Relaxed structures: R-3m RbTbS2(10-11) on P42/mnm SnO2(100)

2 cells of RbTbS2(10-11) on 4 of SnO2(100), with [01-1-1] along [01-2]; the film is strained by +0.9% and −3.5% in the plane and +0.9% along its normal. The learned potential PET-MAD placed the film on the substrate, for up to three pairs of terminations. DFT then relaxed up to 6 Å on each side of the interface, with the rest of the substrate held and the rest of the film rigid, and the same atoms of each slab alone.

The interface (64 O, 12 Rb, 24 S, 32 Sn and 12 Tb atoms), relaxed in r2SCAN+rVV10:
144
Lattice="6.4097 4.7519 0 -6.4097 4.7519 0 0 0 53.76" pbc="T T F"
O -0.001 1.725 6.718
O -3.206 6.477 6.718
O -0.001 6.477 6.718
O 3.204 6.477 6.718
Sn -1.603 2.321 7.753
Sn 1.601 2.321 7.753
Sn -1.604 7.073 7.753
Sn 1.601 7.073 7.753
O -3.205 3.425 8.612
O 0 3.425 8.612
O 3.205 3.425 8.612
O 0 8.177 8.612
O -4.809 5.725 9.27
O -1.604 5.725 9.27
O 1.601 5.725 9.27
O 4.806 5.725 9.27
Sn -0.001 0.005 10.154
Sn -3.206 4.757 10.154
Sn -0.001 4.757 10.154
Sn 3.203 4.757 10.154
O -4.809 3.822 11.062
O -1.604 3.822 11.062
O 1.601 3.822 11.062
O 4.806 3.822 11.062
O 0 1.451 11.613
O -3.205 6.203 11.613
O 0 6.203 11.613
O 3.205 6.203 11.613
Sn -1.602 2.376 12.526
Sn 1.602 2.376 12.526
Sn -1.602 7.128 12.526
Sn 1.602 7.128 12.526
O -3.205 3.299 13.45
O 0 3.3 13.45
O 3.205 3.299 13.45
O 0 8.052 13.45
O -4.807 5.676 13.979
O -1.602 5.676 13.979
O 1.602 5.675 13.979
O 4.807 5.676 13.979
Sn 0 0 14.902
Sn -3.205 4.752 14.902
Sn 0 4.752 14.902
Sn 3.205 4.752 14.902
O -4.807 3.828 15.826
O -1.602 3.828 15.826
O 1.602 3.828 15.826
O 4.807 3.828 15.826
O 0 1.452 16.355
O -3.205 6.204 16.355
O 0 6.204 16.355
O 3.205 6.204 16.355
Sn -1.602 2.376 17.278
Sn 1.602 2.376 17.278
Sn -1.602 7.128 17.278
Sn 1.602 7.128 17.278
O -3.205 3.299 18.202
O 0 3.3 18.202
O 3.205 3.299 18.202
O 0 8.052 18.202
O -4.807 5.676 18.731
O -1.602 5.676 18.731
O 1.602 5.675 18.731
O 4.807 5.676 18.731
Sn 0 0 19.654
Sn -3.205 4.752 19.654
Sn 0 4.752 19.654
Sn 3.205 4.752 19.654
O -4.817 3.826 20.609
O 1.6 3.836 20.556
O 4.827 3.808 20.576
O -1.607 3.862 20.568
O -0.047 1.486 21.064
O -3.166 6.206 21.06
O 3.144 6.221 21.117
O 0.067 6.168 21.171
Sn 1.601 2.375 21.944
Sn -1.677 2.444 21.995
Sn -1.554 7.048 22.019
Sn 1.614 7.136 22.148
O 3.273 3.284 22.805
O -0.041 3.262 22.903
O -3.258 3.38 23.032
O -0.009 8.026 23.073
O -4.782 5.607 23.238
O 4.663 5.743 23.369
O -1.491 5.667 23.587
O 1.597 5.717 23.828
Sn -0.097 0.235 24.173
Sn 3.166 4.48 24.403
Sn -3.211 4.988 24.513
Sn -0.007 4.367 24.607
O 1.688 3.22 24.933
O -1.846 3.683 25.384
O 4.846 4.335 25.444
O -5.101 4.953 25.616
Rb 0.435 7.322 26.204
S -2.582 6.432 26.516
S 0.592 4.519 27.085
Tb 1.306 1.767 27.403
Tb -1.978 4.012 27.695
S -1.229 1.583 28.484
S -4.522 4.019 28.61
Rb -1.305 8.04 29.174
Rb 2.078 5.704 29.478
S 2.012 2.579 30.034
S -1.199 4.979 30.169
Tb -0.558 2.466 31.061
Tb -3.787 4.87 31.095
S -3.157 2.356 32.027
S -6.361 4.732 32.027
Rb 3.28 4.027 32.833
Rb 0.076 6.403 32.833
S 0.105 3.323 33.639
S -3.1 5.699 33.639
Tb 0.709 0.853 34.587
Tb -2.496 3.229 34.587
S 4.521 5.507 35.535
S 1.316 7.883 35.535
Rb 1.343 4.802 36.341
Rb -1.861 7.178 36.341
S 1.373 1.722 37.147
S -1.832 4.098 37.147
Tb -1.228 1.628 38.095
Tb -4.433 4.004 38.095
S 2.584 6.282 39.042
S -0.621 8.658 39.042
Rb 2.611 3.2 39.849
Rb -0.593 5.576 39.849
S -0.564 2.497 40.655
S -3.769 4.873 40.655
Tb -3.127 2.394 41.595
Tb -6.348 4.758 41.587
S 3.842 4.586 42.44
S 0.656 6.952 42.434
Rb 0.694 3.846 43.469
Rb -2.604 6.25 43.485
S 0.661 0.765 44.162
S -2.471 3.16 44.229
Tb 4.413 5.263 44.937
Tb 1.232 7.703 44.903
S 2.012 5.432 46.046
S -1.17 7.74 46.022
Rb -0.921 4.761 47.056

The strained slab of R-3m RbTbS2(10-11) alone (12 Rb, 24 S and 12 Tb atoms), relaxed in r2SCAN+rVV10:
48
Lattice="6.4097 4.7519 0 -6.4097 4.7519 0 0 0 34.56" pbc="T T F"
Rb 0.43 7.274 6.549
S 0.663 4.287 7.579
S -2.512 6.612 7.568
Tb 1.492 2.016 8.692
Tb -1.735 4.333 8.715
S -4.448 4.116 9.394
S -1.168 1.758 9.464
Rb 2.11 5.777 10.124
Rb -1.183 8.183 10.161
S 2.076 2.707 11.178
S -1.148 5.092 11.18
Tb -0.566 2.529 12.04
Tb -3.783 4.893 12.039
S -3.144 2.413 12.974
S -6.349 4.789 12.974
Rb 3.293 4.084 13.781
Rb 0.088 6.46 13.781
S 0.117 3.38 14.587
S -3.087 5.756 14.587
Tb 0.721 0.91 15.534
Tb -2.483 3.286 15.534
S 4.533 5.564 16.482
S 1.328 7.94 16.482
Rb 1.356 4.859 17.289
Rb -1.849 7.235 17.289
S 1.385 1.779 18.095
S -1.82 4.155 18.095
Tb -1.216 1.685 19.042
Tb -4.42 4.061 19.042
S 2.596 6.339 19.99
S -0.608 8.715 19.99
Rb 2.624 3.257 20.797
Rb -0.581 5.633 20.797
S -0.552 2.554 21.603
S -3.756 4.929 21.603
Tb 0.074 0.063 22.535
Tb -3.114 2.451 22.542
S 3.854 4.643 23.387
S 0.668 7.009 23.381
Rb 0.706 3.903 24.417
Rb -2.592 6.307 24.433
S 0.673 0.822 25.11
S -2.459 3.217 25.177
Tb 4.425 5.319 25.884
Tb 1.244 7.76 25.851
S 2.024 5.489 26.993
S -1.158 7.797 26.97
Rb -0.909 4.818 28.004
